Relaxed point defects in V3Tc4Ti2 (P-3m1)

Each is one defect in a periodic cell, named by the atoms that it adds and removes. Nearby atoms may have rearranged, and its site needn't be the most stable one. Unless it was free, the lattice is the bulk crystal's, which may come from another functional.

One Ti vacancy (Tc36Ti17V27), relaxed in r2SCAN:
80
Lattice="6.3822 -3.6848 -8.0809 0 7.3695 -8.0809 6.3822 3.6848 8.0809" pbc="T T T"
Tc 6.382 3.683 -13.416
V 6.382 1.224 -11.597
V 4.255 4.913 -11.593
V 8.51 4.913 -11.593
Tc 6.382 3.681 -10.822
Ti 6.382 -1.228 -9.863
Ti 4.253 2.448 -9.865
Ti 8.512 2.448 -9.865
Ti 2.119 6.144 -9.865
Ti 10.645 6.144 -9.865
Tc 6.382 6.141 -9.782
Tc 6.382 1.233 -8.982
Tc 4.302 4.94 -8.997
Tc 8.462 4.94 -8.997
V 6.382 3.65 -8.082
V 2.126 3.684 -8.062
V 10.639 3.684 -8.062
Tc 6.382 -1.228 -7.181
Tc 4.263 2.478 -7.187
Tc 8.501 2.478 -7.187
Tc 2.15 6.138 -7.187
Tc 10.614 6.138 -7.187
Ti 6.382 1.212 -6.299
Ti 4.356 4.971 -6.337
Ti 8.408 4.971 -6.337
Tc 2.143 3.694 -5.353
Tc 10.622 3.694 -5.353
Tc 4.253 0.001 -5.335
Tc 8.512 0.001 -5.335
Tc 6.382 3.674 -5.337
Tc 4.246 7.375 -5.337
Tc 8.519 7.375 -5.337
V 4.253 2.467 -4.576
V 8.512 2.467 -4.576
V 2.135 6.134 -4.576
V 6.382 6.141 -4.558
V 10.629 6.134 -4.576
V 6.382 -1.228 -4.519
V 2.124 1.231 -3.516
V 6.382 1.228 -3.512
V 10.641 1.231 -3.516
V 4.265 4.919 -3.519
V 8.5 4.919 -3.519
V 6.382 8.586 -3.519
Tc 4.251 0.002 -2.741
Tc 8.513 0.002 -2.741
Tc 2.128 3.685 -2.744
Tc 6.382 3.675 -2.724
Tc 10.636 3.685 -2.744
Tc 4.246 7.375 -2.724
Tc 8.518 7.375 -2.724
Ti 4.249 2.462 -1.784
Ti 8.516 2.462 -1.784
Ti 6.382 6.141 -1.766
Tc 2.132 1.226 -0.902
Tc 6.382 1.174 -0.916
Tc 10.633 1.226 -0.902
Tc 4.255 4.913 -0.892
Tc 8.509 4.913 -0.892
Tc 6.382 8.598 -0.892
V 4.225 0.018 -0.002
V 8.54 0.018 -0.002
V 2.129 3.686 0
V 6.382 3.687 0.019
V 10.635 3.686 0
V 6.382 11.052 0
Tc 4.269 2.438 0.894
Tc 8.495 2.438 0.894
Tc 6.382 6.141 0.905
Ti 6.382 1.112 1.743
Ti 2.113 1.236 1.782
Ti 10.651 1.236 1.782
Ti 4.252 4.912 1.782
Ti 8.512 4.912 1.782
Ti 6.382 8.601 1.782
Tc 6.382 3.667 2.728
V 4.265 2.453 3.505
V 8.499 2.453 3.505
V 6.382 6.141 3.508
Tc 6.382 3.684 5.337

One V vacancy (Tc36Ti18V26), relaxed in r2SCAN:
80
Lattice="6.3822 -3.6848 -8.0809 0 7.3695 -8.0809 6.3822 3.6848 8.0809" pbc="T T T"
Tc 6.382 3.681 -13.415
V 6.382 1.225 -11.605
V 4.25 4.918 -11.587
V 8.514 4.918 -11.587
Tc 6.382 3.682 -10.814
Ti 6.382 -1.211 -9.866
Ti 4.266 2.45 -9.858
Ti 8.499 2.45 -9.858
Ti 6.382 6.137 -9.861
Ti 2.042 6.076 -9.828
Ti 10.723 6.076 -9.828
Tc 6.382 1.221 -8.971
Tc 4.241 4.912 -8.978
Tc 8.524 4.912 -8.978
V 2.155 3.666 -8.062
V 6.382 3.688 -8.081
V 10.609 3.666 -8.062
Tc 6.382 -1.244 -7.185
Tc 4.253 2.458 -7.178
Tc 8.511 2.458 -7.178
Tc 2.119 6.139 -7.188
Tc 6.382 6.139 -7.187
Tc 10.646 6.139 -7.188
Ti 6.382 1.236 -6.292
Ti 4.267 4.911 -6.294
Ti 8.497 4.911 -6.294
Tc 4.254 7.366 -5.354
Tc 8.511 7.366 -5.354
Tc 4.258 -0.005 -5.34
Tc 8.506 -0.005 -5.34
Tc 2.129 3.686 -5.346
Tc 6.382 3.687 -5.335
Tc 10.636 3.686 -5.346
V 6.382 -1.232 -4.566
V 4.258 2.456 -4.563
V 8.506 2.456 -4.563
V 2.116 6.132 -4.574
V 10.649 6.132 -4.574
V 6.382 6.157 -4.559
V 2.134 1.217 -3.502
V 6.382 1.228 -3.509
V 10.63 1.217 -3.502
V 4.267 4.919 -3.501
V 8.497 4.919 -3.501
V 6.382 8.595 -3.526
Tc 4.241 -0.01 -2.732
Tc 8.523 -0.01 -2.732
Tc 2.13 3.682 -2.738
Tc 6.382 3.709 -2.729
Tc 10.635 3.682 -2.738
Tc 4.243 7.365 -2.747
Tc 8.522 7.365 -2.747
Ti 4.261 2.462 -1.783
Ti 8.503 2.462 -1.783
Ti 6.382 6.272 -1.733
Tc 2.133 1.223 -0.909
Tc 6.382 1.228 -0.908
Tc 10.631 1.223 -0.909
Tc 4.261 4.929 -0.9
Tc 8.503 4.929 -0.9
V 4.251 -0.006 -0.019
V 8.514 -0.006 -0.019
V 2.13 3.683 -0.001
V 6.382 3.702 -0.013
V 10.634 3.683 -0.001
Tc 6.382 11.036 0.002
Tc 4.252 2.457 0.89
Tc 8.513 2.457 0.89
Tc 6.382 6.144 0.903
Ti 6.382 8.582 1.686
Ti 2.142 1.237 1.787
Ti 6.382 1.229 1.757
Ti 10.623 1.237 1.787
Ti 4.248 4.905 1.785
Ti 8.516 4.905 1.785
Tc 6.382 3.684 2.731
V 4.267 2.45 3.521
V 8.498 2.45 3.521
V 6.382 6.146 3.51
Tc 6.382 3.686 5.343

One Tc vacancy (Tc35Ti18V27), relaxed in r2SCAN:
80
Lattice="6.3822 -3.6848 -8.0809 0 7.3695 -8.0809 6.3822 3.6848 8.0809" pbc="T T T"
Tc 6.382 3.675 -13.416
V 6.382 1.215 -11.583
V 4.266 4.92 -11.6
V 8.498 4.92 -11.6
Tc 6.382 3.685 -10.811
Ti 4.248 2.463 -9.866
Ti 8.517 2.463 -9.866
Ti 2.129 6.132 -9.866
Ti 10.635 6.132 -9.866
Ti 6.382 6.141 -9.839
Ti 6.382 -1.228 -9.746
Tc 6.382 1.225 -8.98
Tc 4.252 4.912 -8.975
Tc 8.512 4.912 -8.975
V 2.129 3.685 -8.081
V 6.382 3.67 -8.065
V 10.636 3.685 -8.081
Tc 4.26 2.442 -7.18
Tc 8.504 2.442 -7.18
Tc 6.382 6.141 -7.175
Tc 2.117 6.154 -7.18
Tc 10.647 6.154 -7.18
Ti 6.382 1.102 -6.347
Ti 4.252 4.912 -6.304
Ti 8.512 4.912 -6.304
Tc 6.382 3.664 -5.353
Tc 4.237 7.38 -5.353
Tc 8.528 7.38 -5.353
Tc 4.246 0.005 -5.335
Tc 8.518 0.005 -5.335
Tc 2.128 3.685 -5.342
Tc 10.637 3.685 -5.342
V 6.382 -1.228 -4.555
V 4.265 2.453 -4.581
V 8.499 2.453 -4.581
V 6.382 6.141 -4.578
V 2.13 6.152 -4.581
V 10.634 6.152 -4.581
V 2.116 1.235 -3.503
V 6.382 1.215 -3.519
V 10.648 1.235 -3.503
V 4.256 4.914 -3.519
V 8.508 4.914 -3.519
V 6.382 8.596 -3.519
Tc 4.255 0 -2.73
Tc 8.509 0 -2.73
Tc 2.126 3.684 -2.735
Tc 6.382 3.683 -2.748
Tc 10.638 3.684 -2.735
Tc 4.253 7.37 -2.748
Tc 8.511 7.37 -2.748
Ti 4.264 2.459 -1.785
Ti 8.501 2.459 -1.785
Ti 6.382 6.141 -1.788
Tc 2.125 1.23 -0.9
Tc 6.382 1.231 -0.894
Tc 10.64 1.23 -0.9
Tc 4.254 4.912 -0.903
Tc 8.511 4.912 -0.903
Tc 6.382 8.599 -0.903
V 4.242 0.007 0.016
V 8.522 0.007 0.016
V 2.153 3.7 -0.018
V 6.382 3.683 0
V 10.611 3.7 -0.018
V 6.382 11.025 -0.018
Tc 4.239 2.459 0.901
Tc 8.525 2.459 0.901
Tc 6.382 6.141 0.895
Ti 2.018 1.291 1.734
Ti 10.746 1.291 1.734
Ti 6.382 1.231 1.777
Ti 4.265 4.919 1.78
Ti 8.5 4.919 1.78
Ti 6.382 8.586 1.78
Tc 6.382 3.684 2.739
V 4.247 2.449 3.5
V 8.518 2.449 3.5
V 6.382 6.141 3.526
Tc 6.382 3.686 5.346
